Relaxed structures from a DFT study of Ru(CH2CHCHCH)(PhEt) adsorbed on Ru(10-15)

They can include metastable forms and reference structures, such as a clean host or a free molecule. Learned potentials proposed many of the starting structures, and made any amorphous part.

A slab (C12H15Ru101), relaxed in rev-vdW-DF2 with the first 50 atoms held:
128
Lattice="14.2115 0 0 -6.4626 11.9131 0 0 0 25" pbc="T T F"
Ru 7.378 0.919 6
Ru 6.086 3.301 6
Ru 4.793 5.684 6
Ru 3.501 8.067 6
Ru 2.208 10.449 6
Ru 0.273 0.148 6.134
Ru -1.02 2.53 6.134
Ru -2.312 4.913 6.134
Ru -3.605 7.296 6.134
Ru -4.897 9.678 6.134
Ru 4.793 1.058 6.803
Ru 3.501 3.441 6.803
Ru 2.208 5.824 6.803
Ru 0.916 8.206 6.803
Ru -0.377 10.589 6.803
Ru 11.899 0.287 6.937
Ru 10.607 2.67 6.937
Ru 9.314 5.053 6.937
Ru 8.022 7.435 6.937
Ru 6.729 9.818 6.937
Ru 2.208 1.198 7.607
Ru 0.916 3.581 7.607
Ru -0.377 5.963 7.607
Ru -1.669 8.346 7.607
Ru -2.962 10.729 7.607
Ru 9.314 0.427 7.741
Ru 8.022 2.81 7.741
Ru 6.729 5.192 7.741
Ru 5.437 7.575 7.741
Ru 4.144 9.957 7.741
Ru -0.377 1.338 8.411
Ru -1.669 3.72 8.411
Ru -2.962 6.103 8.411
Ru -4.254 8.485 8.411
Ru -5.547 10.868 8.411
Ru 6.729 0.567 8.544
Ru 5.437 2.949 8.544
Ru 4.144 5.332 8.544
Ru 2.852 7.714 8.544
Ru 1.559 10.097 8.544
Ru 11.25 1.477 9.214
Ru 9.957 3.86 9.214
Ru 8.665 6.242 9.214
Ru 7.372 8.625 9.214
Ru 6.08 11.008 9.214
Ru 4.144 0.706 9.348
Ru 2.852 3.089 9.348
Ru 1.559 5.471 9.348
Ru 0.267 7.854 9.348
Ru -1.026 10.237 9.348
Ru 8.665 1.625 10.02
Ru 7.372 4.011 10.006
Ru 6.088 6.383 10.008
Ru 4.793 8.762 10.008
Ru 3.491 11.145 10.007
Ru 1.562 0.853 10.13
Ru 0.274 3.225 10.131
Ru -1.014 5.619 10.116
Ru -2.313 7.996 10.105
Ru -3.594 10.384 10.118
Ru 6.075 1.758 10.792
Ru 4.787 4.143 10.791
Ru 3.493 6.517 10.798
Ru 2.199 8.915 10.805
Ru 0.911 11.295 10.789
Ru 13.194 0.989 10.925
Ru 11.892 3.365 10.948
Ru 10.591 5.746 10.935
Ru 9.293 8.123 10.935
Ru 8.005 10.513 10.941
Ru 0.894 6.654 11.643
Ru -0.419 9.021 11.608
Ru 10.544 1.193 11.725
Ru 3.473 1.875 11.652
Ru 9.277 3.505 11.723
Ru 2.169 4.269 11.652
Ru 7.999 5.882 11.747
Ru 6.706 8.254 11.738
Ru 5.456 10.569 11.733
Ru -1.68 11.401 11.652
Ru -0.414 4.472 12.324
Ru -1.723 6.785 12.329
Ru -3.002 9.162 12.324
Ru -4.241 11.511 12.323
Ru 0.921 2.041 12.363
Ru 7.952 1.295 12.481
Ru 6.675 3.62 12.472
Ru 5.381 6.009 12.474
Ru 4.093 8.353 12.477
Ru 2.802 10.769 12.597
Ru 11.289 4.607 13.108
Ru 9.99 6.985 13.085
Ru 8.738 9.328 13.082
Ru 5.444 1.46 13.228
Ru 12.549 2.215 13.151
Ru 4.187 3.812 13.229
Ru 2.894 6.176 13.236
Ru 7.412 11.685 13.154
Ru 1.574 8.495 13.267
Ru 0.236 10.947 13.315
Ru 4.813 11.876 13.763
H 10.08 3.826 14.634
C 3.204 10.969 14.65
H 1.32 2.253 14.716
C 0.355 1.724 14.806
C 1.967 11.632 14.996
C 0.387 0.317 15.121
H 8.422 0.815 15.102
C -0.811 2.518 15.12
C 0.582 9.554 15.056
H 3.424 10.043 15.209
H -0.662 3.582 15.321
H 11.594 4.643 15.35
H 1.474 8.871 15.258
H -5.116 11.75 15.32
H -0.341 9.084 15.409
C 0.774 10.952 15.393
C 12.177 1.872 15.498
C 6.906 11.58 15.453
C 10.702 4.005 15.556
C 12.158 0.431 15.69
H 6.941 10.553 15.822
H 0.018 11.491 15.969
H 10.173 2.034 16.235
C 11.077 2.663 16.177
H 10.056 4.603 16.215
H 11.447 0.037 16.423
H 11.399 2.831 17.224

A slab (C12H15Ru101), relaxed in rev-vdW-DF2 with the first 50 atoms held:
128
Lattice="14.2115 0 0 -6.4626 11.9131 0 0 0 25" pbc="T T F"
Ru 7.378 0.919 6
Ru 6.086 3.301 6
Ru 4.793 5.684 6
Ru 3.501 8.067 6
Ru 2.208 10.449 6
Ru 0.273 0.148 6.134
Ru -1.02 2.53 6.134
Ru -2.312 4.913 6.134
Ru -3.605 7.296 6.134
Ru -4.897 9.678 6.134
Ru 4.793 1.058 6.803
Ru 3.501 3.441 6.803
Ru 2.208 5.824 6.803
Ru 0.916 8.206 6.803
Ru -0.377 10.589 6.803
Ru 11.899 0.287 6.937
Ru 10.607 2.67 6.937
Ru 9.314 5.053 6.937
Ru 8.022 7.435 6.937
Ru 6.729 9.818 6.937
Ru 2.208 1.198 7.607
Ru 0.916 3.581 7.607
Ru -0.377 5.963 7.607
Ru -1.669 8.346 7.607
Ru -2.962 10.729 7.607
Ru 9.314 0.427 7.741
Ru 8.022 2.81 7.741
Ru 6.729 5.192 7.741
Ru 5.437 7.575 7.741
Ru 4.144 9.957 7.741
Ru -0.377 1.338 8.411
Ru -1.669 3.72 8.411
Ru -2.962 6.103 8.411
Ru -4.254 8.485 8.411
Ru -5.547 10.868 8.411
Ru 6.729 0.567 8.544
Ru 5.437 2.949 8.544
Ru 4.144 5.332 8.544
Ru 2.852 7.714 8.544
Ru 1.559 10.097 8.544
Ru 11.25 1.477 9.214
Ru 9.957 3.86 9.214
Ru 8.665 6.242 9.214
Ru 7.372 8.625 9.214
Ru 6.08 11.008 9.214
Ru 4.144 0.706 9.348
Ru 2.852 3.089 9.348
Ru 1.559 5.471 9.348
Ru 0.267 7.854 9.348
Ru -1.026 10.237 9.348
Ru 8.665 1.617 10.006
Ru 7.367 3.998 10.007
Ru 6.079 6.387 10.032
Ru 4.79 8.771 10.006
Ru 3.506 11.155 10.012
Ru 1.565 0.849 10.109
Ru 0.273 3.226 10.11
Ru -1.019 5.613 10.124
Ru -2.312 7.995 10.118
Ru -3.598 10.386 10.12
Ru 6.08 1.763 10.806
Ru 4.801 4.149 10.775
Ru 3.484 6.525 10.796
Ru 2.201 8.91 10.795
Ru 0.91 11.282 10.802
Ru 13.175 0.972 10.936
Ru 11.882 3.358 10.936
Ru 10.602 5.747 10.929
Ru 9.302 8.116 10.945
Ru 8 10.507 10.935
Ru 3.474 1.875 11.625
Ru 2.172 4.278 11.615
Ru 0.884 6.652 11.644
Ru -0.408 9.033 11.649
Ru 10.581 1.126 11.735
Ru 9.312 3.469 11.733
Ru 7.966 5.939 11.735
Ru 6.695 8.273 11.734
Ru -1.693 11.425 11.654
Ru 5.412 10.641 11.756
Ru 0.88 2.022 12.328
Ru -0.394 4.387 12.334
Ru -1.69 6.767 12.331
Ru -2.997 9.221 12.322
Ru -4.307 11.544 12.335
Ru 7.978 1.208 12.474
Ru 5.393 6.011 12.534
Ru 4.09 8.407 12.464
Ru 2.801 10.771 12.476
Ru 6.701 3.602 12.627
Ru 12.609 2.191 13.089
Ru 11.356 4.572 13.121
Ru 8.706 9.37 13.082
Ru 7.415 11.728 13.088
Ru 9.989 6.962 13.157
Ru 1.593 8.582 13.224
Ru 0.309 10.954 13.236
Ru 5.455 1.379 13.252
Ru 4.08 3.743 13.263
Ru 2.832 6.233 13.252
Ru 8.662 4.824 13.889
C 5.82 5.964 14.697
C 6.584 3.585 14.893
C 10.483 4.203 14.898
H 6.006 7.017 14.942
H 1.446 4.979 15.049
C 4.461 5.503 14.968
C -3.126 7.324 15.023
C 5.187 3.156 15.135
C 6.908 5.022 15.075
H -2.163 6.801 15.053
H -3.067 8.393 15.245
H 7.311 2.89 15.337
H 10.456 3.171 15.277
H 3.734 6.295 15.265
C 4.162 4.147 15.362
C 9.924 6.623 15.46
H 5.034 2.17 15.609
C 9.84 5.188 15.699
H 2.566 2.784 15.764
H 9.128 7.219 15.924
C 2.911 3.766 16.133
C 1.756 4.762 16.091
H 7.334 5.281 16.063
H 0.875 4.343 16.598
H 9.336 4.877 16.625
H 2.006 5.713 16.585
H 3.212 3.604 17.186
